Relaxed surfaces of Y4Al2O (I4/mmm)

Miller indices refer to the conventional cell with roughly a = 4.6 Å, c = 16.0 Å. A slab's termination, or an adsorbate's site, needn't be the most stable one. Unless it was free, the lattice is the bulk crystal's, which may come from another functional.

A (001) slab (4 Al, 2 O and 8 Y atoms), relaxed in r2SCAN:
14
Lattice="4.5834 0 0 0 4.5834 0 0 0 28.7885" pbc="T T F"
Y 0 0 7.751
Al 2.292 2.292 8.107
O 0 0 10.157
Y 2.292 0 10.31
Y 0 2.292 10.31
Al 2.292 2.292 12.523
Y 0 0 13.158
Y 2.292 2.292 15.631
Al 0 0 16.266
Y 2.292 0 18.478
Y 0 2.292 18.478
O 2.292 2.292 18.632
Al 0 0 20.682
Y 2.292 2.292 21.038
